Relaxed point defects in HgIn2P4S12 (P2)

Each is one defect in a periodic cell, named by the atoms that it adds and removes. Nearby atoms may have rearranged, and its site needn't be the most stable one. Unless it was free, the lattice is the bulk crystal's, which may come from another functional.

Hg in place of one P atom (Hg4In6P11S36, charge -3), loosely relaxed in r2SCAN+rVV10:
57
Lattice="8.1387 0 -6.5361 0 10.6426 0 10.2749 0 6.6469" pbc="T T T"
In 8.131 3.506 -6.514
P 8.198 0.07 -5.345
S 6.238 0.032 -4.853
S 8.629 5.421 -4.908
S 9.135 1.767 -4.833
S 9.251 9.093 -4.758
S 5.307 1.662 -1.758
S 2.375 7.134 -1.797
S 4.954 5.031 -1.728
S 5.178 9.017 -1.742
S 8.187 10.602 -1.692
S 11.291 1.615 -1.565
S 8.127 3.667 -1.554
S 14.209 3.713 -1.572
S 11.071 5.233 -1.583
S 2.004 10.636 -1.609
S 8.231 7.054 -1.5
S 14.411 7.115 -1.531
S 11.273 8.955 -1.55
S 14.244 10.615 -1.535
P 6.243 10.64 -1.156
P 3.004 5.269 -1.025
P 9.124 5.282 -0.988
P 15.244 5.32 -0.99
P 12.311 10.632 -0.991
Hg 0.302 7.106 -0.176
Hg 5.93 6.813 0.007
In 5.971 3.328 0.127
In 12.236 3.375 0.094
In 3.226 9.001 0.074
In 9.166 9.048 0.085
Hg 12.273 7.053 0.187
In 15.392 8.996 0.184
P 6.234 0.045 1.084
P 12.268 0.016 1.246
P 9.207 5.29 1.239
P 15.273 5.287 1.238
S 7.381 1.611 1.544
S 4.304 0.207 1.565
Hg 2.926 5.132 1.626
S 16.128 3.548 1.681
S 4.198 7.41 1.71
S 7.204 9.001 1.715
S 13.264 1.669 1.771
S 10.234 3.645 1.754
S 7.307 5.177 1.844
S 13.296 5.181 1.777
S 10.09 7.073 1.775
S 13.336 9.024 1.843
S 10.345 10.626 1.791
S 16.037 7.049 1.879
S 4.491 3.387 2.039
S 12.127 3.764 4.85
S 9.009 5.199 4.919
S 9.311 1.633 5.013
S 9.318 8.96 5.077
P 10.365 0.042 5.605

Hg in place of one P atom (Hg4In6P11S36, charge +2, atomic moments summing to 0.6 μB), loosely relaxed in r2SCAN+rVV10:
57
Lattice="8.1387 0 -6.5361 0 10.6426 0 10.2749 0 6.6469" pbc="T T T"
Hg 7.932 7.017 -5.986
P 8.147 0.007 -5.355
S 9.057 1.696 -4.795
S 9.28 9.024 -4.775
S 6.214 10.576 -4.817
S 8.769 5.004 -4.669
Hg 10.928 5.91 -4.73
S 8.125 0.078 -1.685
S 2.222 6.91 -1.711
S 5.172 9.018 -1.723
S 14.213 0.097 -1.626
S 5.061 1.619 -1.554
S 11.254 1.702 -1.582
S 8.274 3.691 -1.618
S 14.291 3.708 -1.612
S 11.16 5.323 -1.588
S 8.315 7.128 -1.59
S 11.281 9.025 -1.6
S 5.006 4.962 -1.477
S 14.431 7.104 -1.54
P 6.252 10.578 -1.063
P 12.294 0.073 -1.025
P 2.989 5.167 -0.992
P 15.278 5.326 -0.962
P 9.217 5.366 -1.019
Hg 6.122 6.995 -0.169
In 2.973 8.814 -0.148
In 15.337 9.11 0.03
In 12.301 3.371 0.08
In 18.25 3.365 0.123
In 9.293 9.085 0.072
In 6.517 3.544 0.174
Hg 12.334 7.13 0.22
S 4.118 2.033 0.35
P 6.404 0.134 1.182
P 12.268 0.062 1.221
P 9.263 5.357 1.225
P 15.22 5.261 1.276
S 4.299 0.369 1.525
S 4.403 7.64 1.622
S 7.426 1.757 1.693
S 10.345 0.005 1.797
S 13.254 1.701 1.796
S 16.149 3.575 1.797
S 10.21 3.695 1.758
S 13.246 5.171 1.796
S 7.292 5.358 1.811
S 10.07 7.138 1.797
S 7.253 9.12 1.841
S 13.354 9.059 1.782
S 15.916 7.068 1.942
S 9.272 1.565 4.984
S 12.264 3.559 5.033
S 12.249 10.604 5.014
S 9.11 5.293 5.081
S 9.362 8.847 5.112
P 10.308 10.6 5.592

Hg in place of one P atom (Hg4In6P11S36, charge -2, atomic moments summing to 0.7 μB), loosely relaxed in r2SCAN+rVV10:
57
Lattice="8.1387 0 -6.5361 0 10.6426 0 10.2749 0 6.6469" pbc="T T T"
P 8.194 0.075 -5.335
S 8.67 5.405 -4.894
S 6.24 0.021 -4.837
S 9.112 1.781 -4.817
S 9.264 9.105 -4.743
S 2.365 7.115 -1.788
S 5.28 1.676 -1.707
S 4.978 5.035 -1.703
S 5.158 9.041 -1.722
S 8.172 10.613 -1.66
S 2.002 -0.001 -1.608
S 11.279 1.607 -1.56
S 8.145 3.678 -1.592
S 14.192 3.718 -1.612
S 11.084 5.238 -1.596
S 14.428 7.12 -1.557
S 8.258 7.076 -1.537
S 11.276 8.952 -1.547
S 14.245 10.625 -1.523
P 6.232 0.014 -1.124
P 3.023 5.273 -1.074
P 9.138 5.297 -1.014
P 15.239 5.32 -1.016
P 12.312 10.632 -0.981
Hg 5.996 6.905 -0.051
Hg 0.269 7.108 -0.131
In 6.087 3.34 0.112
In 12.234 3.362 0.089
In 3.185 9.028 0.066
In 9.181 9.05 0.099
In 18.344 3.503 0.163
Hg 12.28 7.078 0.17
In 15.387 8.999 0.185
P 6.236 0.044 1.12
P 9.209 5.291 1.217
P 15.255 5.283 1.218
P 12.264 0.014 1.257
S 4.299 0.17 1.637
S 7.381 1.609 1.595
Hg 2.977 5.097 1.579
S 4.177 7.357 1.645
S 16.1 3.543 1.682
S 10.211 3.639 1.741
S 13.275 5.191 1.749
S 7.194 8.996 1.734
S 13.25 1.673 1.787
S 7.289 5.217 1.798
S 10.076 7.064 1.777
S 13.335 9.021 1.85
S 10.34 10.616 1.808
S 16.039 7.032 1.865
S 4.462 3.297 1.996
S 12.154 3.74 4.903
S 9.015 5.181 4.918
S 9.315 1.631 5.01
S 9.329 8.948 5.089
P 10.361 0.041 5.613

Hg in place of one S atom (Hg4In6P12S35, charge +2), loosely relaxed in r2SCAN+rVV10:
57
Lattice="8.1387 0 -6.5361 0 10.6426 0 10.2749 0 6.6469" pbc="T T T"
Hg 8.084 7.01 -6.415
P 8.11 10.625 -5.445
S 6.175 10.61 -4.915
S 9.051 1.652 -4.843
S 9.223 5.123 -4.761
S 9.147 8.955 -4.835
S 11.371 1.8 -1.806
S 8.473 3.66 -1.801
S 14.27 0.071 -1.717
S 5.074 1.609 -1.707
S 8.322 7.1 -1.687
S 14.504 7.091 -1.667
S 11.254 9.068 -1.746
S 8.051 0.117 -1.577
S 14.332 3.685 -1.614
S 11.251 5.362 -1.58
S 5.177 8.895 -1.563
S 2.137 3.49 -1.488
S 5.048 5.216 -1.489
S 2.218 6.866 -1.509
P 12.344 0.065 -1.207
P 6.114 0.016 -1.077
P 15.348 5.342 -1.061
P 9.257 5.398 -1.124
P 3.098 5.118 -0.886
In 6.45 3.334 -0.414
In 2.984 8.919 -0.034
In 9.218 9.06 -0.036
In 15.386 9.077 -0.023
In 18.326 3.312 0.088
In 12.289 3.48 0.091
Hg 12.303 7.189 0.112
Hg 6.13 7.186 0.336
P 12.238 0.111 1.053
P 9.235 5.329 1.109
P 5.968 0.053 1.168
P 15.338 5.311 1.183
P 3.068 5.187 1.367
S 10.314 0.069 1.607
S 7.235 5.168 1.561
S 13.3 9.081 1.633
S 13.264 1.715 1.661
S 10.193 3.68 1.685
S 9.984 7.119 1.726
S 4.052 10.508 1.697
S 6.615 1.937 1.772
S 16.309 3.663 1.76
S 13.377 5.266 1.751
S 16.152 7.092 1.765
S 7.221 9.217 1.817
S 3.892 6.984 1.875
Hg 4.223 3.168 2.539
S 9.325 1.607 4.891
S 9.31 8.925 4.928
S 12.257 10.567 4.935
S 9.177 5.211 4.952
P 10.326 10.615 5.49

Hg in place of one S atom (Hg4In6P12S35, charge -2), loosely relaxed in r2SCAN+rVV10:
57
Lattice="8.1387 0 -6.5361 0 10.6426 0 10.2749 0 6.6469" pbc="T T T"
P 8.317 10.498 -5.473
S 9.11 5.009 -4.993
S 9.241 1.538 -4.931
S 9.399 8.839 -4.949
S 6.394 10.502 -4.873
Hg 12.368 7.427 -3.612
S 5.307 9.218 -2.049
S 5.261 1.823 -1.765
S 4.891 5.128 -1.781
S 8.219 0.204 -1.638
S 11.339 1.697 -1.581
S 14.213 3.687 -1.579
S 8.162 3.765 -1.608
S 8.25 7.144 -1.576
S 14.232 10.615 -1.552
S 11.109 5.256 -1.528
S 14.508 7.072 -1.476
S 11.206 9.055 -1.483
P 6.241 0.156 -1.242
P 2.96 5.172 -1.156
P 12.311 0.055 -0.971
P 15.306 5.249 -0.988
P 9.124 5.408 -1.028
In 3.389 8.861 -0.251
In 6.031 3.525 0.005
Hg 0.078 6.947 0.008
In 9.087 9.113 0.039
In 12.217 3.412 0.149
In 15.412 9.012 0.13
Hg 12.224 7.082 0.203
Hg 5.523 7.148 0.328
P 6.131 0.138 1.017
P 2.982 5.391 1.089
P 15.369 5.217 1.232
P 9.165 5.374 1.196
P 12.268 0.05 1.26
S 4.177 0.056 1.455
S 7.041 1.807 1.66
S 16.294 3.528 1.734
S 4.062 3.741 1.669
S 7.211 5.313 1.731
S 7.194 9.18 1.719
S 10.348 0.001 1.797
S 13.273 1.698 1.799
S 10.166 3.723 1.758
S 13.397 5.198 1.787
S 16.214 6.981 1.812
S 10.02 7.139 1.781
S 13.354 9.023 1.789
S 12.208 3.566 4.862
S 9.084 5.108 4.933
S 12.427 6.968 4.861
S 12.287 10.521 4.864
S 9.296 1.49 4.975
S 9.293 8.854 4.969
P 10.391 10.518 5.482
In 10.282 3.233 6.592

Hg in place of one S atom (Hg4In6P12S35, charge -4), loosely relaxed in r2SCAN+rVV10:
57
Lattice="8.1387 0 -6.5361 0 10.6426 0 10.2749 0 6.6469" pbc="T T T"
P 8.03 0.032 -5.322
S 9.193 5.209 -5.127
S 9.035 1.69 -4.81
S 8.855 9.023 -4.567
Hg 12.39 7.396 -3.784
S 4.831 4.882 -2.038
S 5.305 9.15 -1.89
S 5.347 1.776 -1.773
S 11.363 1.653 -1.589
S 8.168 3.741 -1.601
S 14.28 3.687 -1.621
S 11.133 5.18 -1.589
S 8.343 7.094 -1.574
S 8.242 0.15 -1.541
S 14.503 7.09 -1.511
S 11.187 9.015 -1.484
S 14.225 10.542 -1.532
P 2.932 5.056 -1.36
P 6.249 0.09 -1.167
P 15.351 5.285 -1.037
P 9.174 5.351 -1.007
P 12.311 10.64 -0.968
Hg 0.547 7.26 -0.122
In 6.019 3.538 -0.007
In 12.305 3.372 0.087
Hg 5.647 6.903 0.108
Hg 12.24 7.035 0.112
In 3.287 8.766 0.146
In 9.054 9.054 0.117
In 15.403 8.984 0.25
P 3.112 5.442 0.89
P 6.154 0.196 1.09
P 9.241 5.309 1.227
P 15.388 5.283 1.183
P 12.262 0.011 1.27
S 3.988 3.67 1.513
S 4.245 0.277 1.605
S 7.186 1.85 1.598
S 16.324 0.202 1.693
S 16.317 3.596 1.679
S 13.413 5.193 1.704
S 10.347 0 1.818
S 13.288 1.656 1.783
S 10.34 3.706 1.758
S 16.26 7 1.796
S 10.074 7.114 1.753
S 13.285 8.973 1.842
S 7.164 9.196 1.793
S 7.367 5.197 1.858
S 12.332 6.685 4.447
S 12.234 3.324 4.925
S 9.122 5.217 4.915
S 9.188 1.554 5
S 9.278 8.911 5.096
S 12.198 10.591 5.052
P 10.316 10.638 5.61
In 10.27 3.356 6.555

Hg in place of one S atom (Hg4In6P12S35, charge +1, atomic moments summing to 0.7 μB), loosely relaxed in r2SCAN+rVV10:
57
Lattice="8.1387 0 -6.5361 0 10.6426 0 10.2749 0 6.6469" pbc="T T T"
P 8.103 0.057 -5.423
S 6.164 0.039 -4.901
S 9.064 1.729 -4.856
S 9.116 5.307 -4.863
S 9.154 9.047 -4.83
S 8.383 3.658 -1.799
S 8.085 0.04 -1.652
S 5.139 1.648 -1.659
S 11.3 1.692 -1.678
S 8.317 7.072 -1.661
S 11.279 8.992 -1.676
S 14.239 0.04 -1.635
S 14.328 3.668 -1.609
S 11.223 5.303 -1.612
S 2.26 6.993 -1.642
S 14.478 7.088 -1.64
S 5.129 8.956 -1.647
S 2.113 3.596 -1.523
S 5.047 5.208 -1.447
P 12.308 0.022 -1.106
P 9.243 5.349 -1.121
P 15.324 5.33 -1.057
P 6.153 10.638 -1.118
P 3.054 5.25 -0.927
In 6.454 3.292 -0.223
In 3.023 9.019 -0.01
In 9.209 9.021 -0.032
In 12.288 3.403 0.054
In 18.337 3.401 0.081
Hg 18.392 7.12 0.113
In 15.344 9.072 0.057
Hg 6.051 7.089 0.238
Hg 12.297 7.121 0.151
P 6.109 0.012 1.123
P 12.219 0.047 1.143
P 9.236 5.274 1.115
P 15.334 5.317 1.182
P 2.986 5.333 1.3
S 7.249 5.109 1.618
S 4.175 0.006 1.681
S 7.095 1.683 1.699
S 13.213 1.681 1.735
S 10.223 3.641 1.687
S 13.37 5.217 1.744
S 9.993 7.063 1.729
S 7.177 9.01 1.728
S 13.292 9.036 1.735
S 10.286 10.63 1.674
S 16.303 3.671 1.756
S 3.831 7.139 1.802
S 16.142 7.097 1.768
Hg 4.274 3.043 2.339
S 9.3 1.658 4.912
S 9.142 5.227 4.923
S 9.275 8.979 4.961
S 12.235 10.637 4.959
P 10.307 0.035 5.515

Hg in place of one S atom (Hg4In6P12S35, charge -1, atomic moments summing to 0.7 μB), loosely relaxed in r2SCAN+rVV10:
57
Lattice="8.1387 0 -6.5361 0 10.6426 0 10.2749 0 6.6469" pbc="T T T"
Hg 8.169 6.931 -6.489
P 8.257 10.527 -5.454
S 9.21 1.551 -4.923
S 9.094 4.995 -4.948
S 9.356 8.865 -4.938
S 6.338 10.482 -4.851
S 5.27 9.131 -1.875
S 8.19 0.162 -1.655
S 5.221 1.777 -1.734
S 11.32 1.656 -1.646
S 8.162 3.728 -1.619
S 14.244 3.661 -1.62
S 4.943 5.236 -1.636
S 11.112 5.278 -1.59
S 2.192 7.044 -1.644
S 8.234 7.113 -1.589
S 11.249 8.993 -1.551
S 14.243 10.62 -1.603
S 14.469 7.05 -1.511
P 6.234 0.141 -1.189
P 9.129 5.376 -1.057
P 12.318 0.029 -1.036
P 2.983 5.226 -1.043
P 15.305 5.241 -1.017
In 3.244 9.056 -0.197
In 6.056 3.492 0.043
In 9.123 9.065 -0.007
In 12.222 3.389 0.062
In 15.381 9.013 0.091
Hg 12.238 7.042 0.251
Hg 5.614 7.169 0.301
P 6.167 0.132 1.063
P 12.265 0.032 1.201
P 15.361 5.211 1.209
P 2.979 5.318 1.193
P 9.186 5.337 1.17
S 4.208 0.081 1.534
S 13.254 1.687 1.742
S 7.101 1.786 1.687
S 16.3 3.54 1.732
S 4.033 3.622 1.667
S 10.205 3.697 1.72
S 7.242 5.279 1.737
S 7.227 9.156 1.714
S 10.342 10.616 1.734
S 13.397 5.16 1.779
S 16.192 6.992 1.783
S 10.022 7.114 1.761
S 13.351 9.02 1.776
Hg 4.363 7.607 2.774
S 12.271 3.65 4.865
S 9.098 5.138 4.923
S 12.237 10.626 4.86
S 9.26 1.538 4.975
S 9.282 8.883 4.96
P 10.335 10.56 5.491
In 10.29 3.257 6.581

Hg in place of one S atom (Hg4In6P12S35, charge -3, atomic moments summing to 0.7 μB), loosely relaxed in r2SCAN+rVV10:
57
Lattice="8.1387 0 -6.5361 0 10.6426 0 10.2749 0 6.6469" pbc="T T T"
P 8.174 10.604 -5.386
S 9.135 5.143 -5.076
S 6.213 0.067 -4.915
S 9.132 1.643 -4.877
S 9.166 8.965 -4.748
Hg 12.377 7.414 -3.71
S 5.308 9.202 -1.989
S 4.874 5.006 -1.889
S 5.314 1.808 -1.76
S 8.238 0.167 -1.592
S 11.363 1.66 -1.594
S 8.161 3.747 -1.618
S 14.236 3.687 -1.602
S 11.12 5.209 -1.561
S 8.29 7.112 -1.571
S 14.51 7.086 -1.494
S 11.196 9.023 -1.478
S 14.235 10.558 -1.528
P 2.949 5.118 -1.26
P 6.252 0.125 -1.206
P 12.315 0.013 -0.963
P 15.318 5.267 -1.015
P 9.146 5.368 -1.027
Hg 0.293 7.102 -0.085
In 6.03 3.525 0.019
In 3.367 8.821 -0.043
In 12.257 3.376 0.122
Hg 12.228 7.046 0.144
In 9.07 9.073 0.083
Hg 5.597 7.055 0.186
In 15.397 8.983 0.223
P 3.039 5.421 0.984
P 6.149 0.172 1.058
P 9.191 5.329 1.202
P 15.369 5.252 1.208
P 12.263 0.022 1.272
S 4.217 0.19 1.541
S 7.131 1.831 1.636
S 4.012 3.714 1.605
S 16.296 3.56 1.702
S 10.233 3.695 1.744
S 13.394 5.193 1.747
S 13.289 1.662 1.795
S 7.267 5.268 1.768
S 16.229 6.985 1.82
S 10.04 7.107 1.77
S 13.305 8.984 1.829
S 7.178 9.193 1.768
S 10.345 10.64 1.813
S 12.418 6.856 4.663
S 12.217 3.452 4.871
S 9.089 5.147 4.911
S 9.269 1.512 4.966
S 12.259 10.515 4.969
S 9.278 8.879 5.054
P 10.368 10.571 5.557
In 10.261 3.306 6.562

In in place of one Hg atom (Hg2In7P12S36, charge +1), loosely relaxed in r2SCAN+rVV10:
57
Lattice="8.1387 0 -6.5361 0 10.6426 0 10.2749 0 6.6469" pbc="T T T"
P 8.094 10.633 -5.426
S 6.106 3.638 -4.881
S 9.22 5.258 -4.915
S 9.131 8.911 -4.906
S 6.172 10.633 -4.876
S 9.131 1.601 -4.843
S 5.146 1.658 -1.653
S 4.971 5.236 -1.664
S 8.084 0.003 -1.644
S 14.225 0.028 -1.617
S 11.296 1.673 -1.626
S 8.176 3.671 -1.644
S 14.353 3.67 -1.605
S 11.152 5.21 -1.613
S 2.112 7.057 -1.603
S 8.356 7.076 -1.635
S 14.481 7.079 -1.595
S 5.126 8.971 -1.64
S 11.253 8.997 -1.627
P 6.159 0.023 -1.083
P 12.292 0.029 -1.058
P 3.024 5.268 -1.09
P 9.183 5.295 -1.063
P 15.317 5.31 -1.025
In 6.135 3.369 0.024
In 0.006 7.056 -0.002
In 3.119 9.085 0.027
In 12.264 3.367 0.069
Hg 6.18 7.064 0.052
Hg 12.236 7.065 0.07
In 9.208 9.07 0.052
In 15.285 9.085 0.071
P 3.09 5.312 1.128
P 6.121 0.03 1.161
P 12.255 0.026 1.186
P 9.229 5.297 1.167
P 15.388 5.271 1.193
S 4.186 0.026 1.715
S 10.329 0.008 1.746
S 7.111 1.681 1.72
S 13.263 1.668 1.75
S 4.056 3.675 1.711
S 7.259 5.211 1.717
S 3.924 7.082 1.697
S 10.055 7.08 1.737
S 16.303 7.061 1.697
S 7.168 9.005 1.738
S 10.235 3.675 1.754
S 13.441 5.235 1.764
S 13.292 8.982 1.756
S 9.279 1.597 4.94
S 12.308 3.632 4.985
S 9.188 5.262 5.021
S 9.284 8.907 5.013
S 12.24 10.634 4.972
P 10.319 10.632 5.525
In 10.274 3.292 6.639

In in place of one P atom (Hg3In7P11S36, charge +2), loosely relaxed in r2SCAN+rVV10:
57
Lattice="8.1387 0 -6.5361 0 10.6426 0 10.2749 0 6.6469" pbc="T T T"
Hg 8.108 7.061 -6.356
P 8.212 0 -5.329
S 9.026 1.766 -4.801
S 8.652 5.204 -4.816
S 6.277 10.543 -4.8
S 9.417 9.099 -4.729
S 11.133 5.24 -1.858
S 5.205 1.656 -1.756
S 8.259 3.671 -1.836
S 5.116 5.273 -1.786
S 14.285 3.678 -1.67
S 8.29 7.132 -1.727
S 14.56 7.099 -1.699
S 8.09 10.577 -1.661
S 14.236 0.07 -1.551
S 11.204 1.589 -1.6
S 11.289 8.948 -1.585
S 2.044 10.556 -1.615
P 3.178 5.225 -1.534
S 5.155 8.961 -1.51
P 9.167 5.362 -1.261
P 6.178 0.05 -1.061
P 15.286 5.304 -1.068
P 12.301 0.015 -1.007
S 2.371 3.579 -0.905
In 6.338 3.363 -0.196
In 2.915 8.646 -0.177
In 12.261 3.34 -0.053
Hg 12.363 7.253 0.042
In 9.189 9.069 0.084
In 15.347 9.07 0.091
Hg 6.231 7.224 0.221
In 17.906 3.317 0.34
P 9.235 5.339 0.993
P 12.234 0.049 1.236
P 6.311 0.32 1.163
P 15.153 5.336 1.16
S 7.612 1.781 1.437
S 7.249 5.233 1.53
S 13.134 5.312 1.547
S 3.956 7.006 1.483
S 10.206 3.709 1.59
S 4.302 0.926 1.701
S 9.967 7.115 1.667
S 13.175 1.735 1.765
S 15.853 3.576 1.824
S 15.984 7.06 1.829
S 13.355 9.082 1.827
S 10.309 10.599 1.805
S 4.7 2.973 1.939
In 2.885 4.789 1.86
S 6.997 9.225 1.926
S 12.395 6.826 4.637
S 9.381 1.567 4.981
S 9.12 5.1 5.021
S 9.389 8.849 5.117
P 10.395 10.602 5.615

In in place of one P atom (Hg3In7P11S36, charge -2), loosely relaxed in r2SCAN+rVV10:
57
Lattice="8.1387 0 -6.5361 0 10.6426 0 10.2749 0 6.6469" pbc="T T T"
In 8.104 3.474 -6.488
P 8.177 0.065 -5.331
S 8.736 5.38 -4.855
S 6.227 0.013 -4.82
S 9.113 1.758 -4.808
S 9.249 9.092 -4.736
S 5.259 1.65 -1.705
S 11.044 5.198 -1.684
S 2.363 7.139 -1.704
S 5.17 9.002 -1.674
S 8.169 10.62 -1.665
S 2.002 0.015 -1.598
S 11.299 1.591 -1.605
S 8.076 3.668 -1.601
S 14.227 3.717 -1.636
S 4.969 5.076 -1.637
S 8.248 7.073 -1.565
S 14.461 7.111 -1.571
S 11.281 8.939 -1.564
S 14.255 10.603 -1.538
P 6.232 0.003 -1.115
P 9.097 5.279 -1.07
P 3.013 5.288 -0.965
P 15.269 5.312 -1.019
P 12.322 10.62 -1.002
Hg 0.252 7.109 -0.1
In 12.258 3.349 0.034
Hg 5.989 6.896 0.046
Hg 12.304 7.056 0.102
In 3.186 9.05 0.097
In 9.188 9.035 0.067
In 5.969 3.326 0.156
In 15.388 9.003 0.191
P 6.237 0.042 1.124
P 12.267 0.009 1.236
P 9.219 5.277 1.157
P 15.269 5.281 1.21
S 4.311 0.168 1.635
S 7.352 1.632 1.591
In 3.019 5.298 1.623
S 10.229 3.627 1.676
S 16.134 3.556 1.694
S 13.281 5.189 1.716
S 10.102 7.045 1.715
S 7.229 8.998 1.725
S 13.257 1.671 1.753
S 7.31 5.192 1.788
S 4.172 7.417 1.792
S 13.328 9.015 1.837
S 10.342 10.613 1.778
S 4.288 3.369 1.949
S 16.053 7.031 1.858
S 12.169 3.759 4.939
S 9.055 5.185 4.934
S 9.311 1.626 5.014
S 9.327 8.947 5.094
P 10.36 0.038 5.618

In in place of one P atom (Hg3In7P11S36, charge +1, atomic moments summing to 0.6 μB), loosely relaxed in r2SCAN+rVV10:
57
Lattice="8.1387 0 -6.5361 0 10.6426 0 10.2749 0 6.6469" pbc="T T T"
Hg 8.104 7.05 -6.305
P 8.211 10.638 -5.311
S 9.029 1.751 -4.769
S 8.759 5.177 -4.8
S 6.271 10.552 -4.775
S 9.405 9.079 -4.73
P 3.135 5.109 -2.021
S 5.248 1.702 -1.743
S 8.306 3.681 -1.737
S 5.125 5.265 -1.694
S 11.154 5.258 -1.706
S 14.584 7.112 -1.691
S 11.216 1.652 -1.572
S 14.266 3.692 -1.633
S 8.314 7.125 -1.637
S 5.132 9.009 -1.553
S 11.229 9.034 -1.609
S 2.031 10.546 -1.587
S 8.098 10.555 -1.645
S 14.221 0.072 -1.549
P 6.18 0.065 -1.07
P 15.294 5.304 -1.056
P 9.204 5.36 -1.127
P 12.284 0.052 -1.001
S 2.34 3.521 -1.002
In 2.901 8.559 -0.215
In 6.347 3.398 -0.129
Hg 12.325 7.192 -0.148
In 12.229 3.379 0.023
Hg 6.178 7.166 0.13
In 9.166 9.061 0.147
In 15.331 9.089 0.125
In 17.985 3.353 0.327
P 9.225 5.358 1.118
P 12.232 0.042 1.24
P 6.308 0.321 1.15
In 2.927 4.712 1.186
P 15.186 5.341 1.174
S 7.614 1.767 1.464
S 3.952 6.948 1.47
S 7.246 5.256 1.638
S 13.173 5.366 1.565
S 4.295 0.941 1.674
S 10.218 3.737 1.725
S 10.003 7.133 1.735
S 13.192 1.717 1.782
S 15.902 3.583 1.809
S 16.017 7.07 1.843
S 13.301 9.033 1.785
S 10.309 10.633 1.82
S 6.956 9.203 1.898
S 4.649 2.971 1.973
S 12.353 6.85 4.671
S 9.354 1.568 5.02
S 9.122 5.121 5.017
S 9.366 8.861 5.149
P 10.384 10.605 5.635

In in place of one P atom (Hg3In7P11S36, charge -1, atomic moments summing to 0.6 μB), loosely relaxed in r2SCAN+rVV10:
57
Lattice="8.1387 0 -6.5361 0 10.6426 0 10.2749 0 6.6469" pbc="T T T"
P 8.178 0.057 -5.326
S 6.232 0.004 -4.807
S 9.088 1.765 -4.798
S 8.736 5.332 -4.827
S 9.256 9.086 -4.722
S 5.239 1.666 -1.676
S 14.206 3.724 -1.676
S 11.07 5.223 -1.692
S 2.359 7.102 -1.673
S 5.151 9.032 -1.656
S 8.159 0 -1.641
S 11.275 1.593 -1.582
S 8.134 3.672 -1.647
S 4.977 5.062 -1.637
S 8.257 7.09 -1.585
S 14.458 7.122 -1.598
S 11.276 8.942 -1.557
S 2.001 10.638 -1.588
S 14.249 10.619 -1.533
P 6.226 0.025 -1.093
P 9.124 5.302 -1.089
P 15.26 5.325 -1.052
P 3.019 5.248 -0.962
P 12.317 10.624 -0.994
Hg 0.228 7.079 -0.062
In 12.253 3.345 0.045
Hg 5.997 6.94 -0.029
In 6.126 3.351 0.072
In 18.347 3.456 0.142
Hg 12.314 7.086 0.112
In 3.152 9.031 0.103
In 9.183 9.041 0.079
In 15.388 9.014 0.183
P 9.221 5.282 1.142
P 12.263 0.01 1.246
P 6.244 0.069 1.15
P 15.256 5.275 1.181
S 7.342 1.661 1.643
In 3.008 5.271 1.617
S 4.296 0.205 1.684
S 16.108 3.544 1.662
S 10.207 3.628 1.674
S 7.29 5.226 1.741
S 13.268 5.199 1.696
S 10.075 7.05 1.721
S 13.248 1.674 1.763
S 16.057 7.014 1.838
S 4.201 7.384 1.786
S 7.195 9.022 1.757
S 13.333 9.016 1.841
S 10.336 10.606 1.79
S 4.391 3.308 1.979
S 12.175 3.727 4.943
S 9.05 5.179 4.917
S 9.305 1.604 5.008
S 9.332 8.924 5.105
P 10.356 0.02 5.621

In in place of one S atom (Hg3In7P12S35, charge +1), loosely relaxed in r2SCAN+rVV10:
57
Lattice="8.1387 0 -6.5361 0 10.6426 0 10.2749 0 6.6469" pbc="T T T"
P 8.13 0.119 -5.378
S 9.036 5.477 -5.017
S 6.184 0.137 -4.864
S 9.091 1.814 -4.853
S 9.156 9.121 -4.78
S 8.373 3.669 -1.87
S 2.322 7.044 -1.78
S 8.347 7.076 -1.688
S 14.493 7.105 -1.656
S 5.113 8.979 -1.672
S 8.089 0.029 -1.632
S 14.231 0.016 -1.574
S 5.125 1.644 -1.599
S 2.053 3.649 -1.596
S 11.227 5.238 -1.641
S 11.27 8.973 -1.625
S 11.246 1.639 -1.542
S 14.314 3.639 -1.538
S 5.033 5.166 -1.504
P 9.25 5.338 -1.157
P 15.305 5.34 -1.057
P 6.158 10.627 -1.104
P 3.029 5.289 -1.004
P 12.308 10.633 -1.018
In 6.503 3.281 -0.253
In 2.992 9.003 -0.011
In 9.207 8.999 0.012
In 12.29 3.397 0.141
In 18.329 3.467 0.089
Hg 6.025 7.073 0.09
Hg 12.344 7.114 0.05
In 15.361 9.093 0.18
P 9.224 5.253 1.084
P 6.145 10.609 1.134
P 12.226 0.012 1.222
P 2.946 5.339 1.21
P 15.321 5.351 1.182
S 7.223 5.108 1.56
S 7.158 1.636 1.673
S 10.17 3.598 1.667
S 16.26 3.686 1.745
S 13.344 5.27 1.734
S 10.018 7.012 1.712
S 3.81 7.165 1.683
S 7.182 8.944 1.715
S 4.226 10.579 1.738
S 10.288 10.602 1.732
S 13.223 1.655 1.793
S 16.157 7.104 1.782
S 13.284 9.002 1.8
In 4.379 2.785 2.586
S 9.303 1.686 4.929
S 9.091 5.197 4.871
S 12.237 0.019 4.99
S 9.249 9.028 5.007
P 10.314 0.084 5.56
Hg 10.313 7.177 6.456
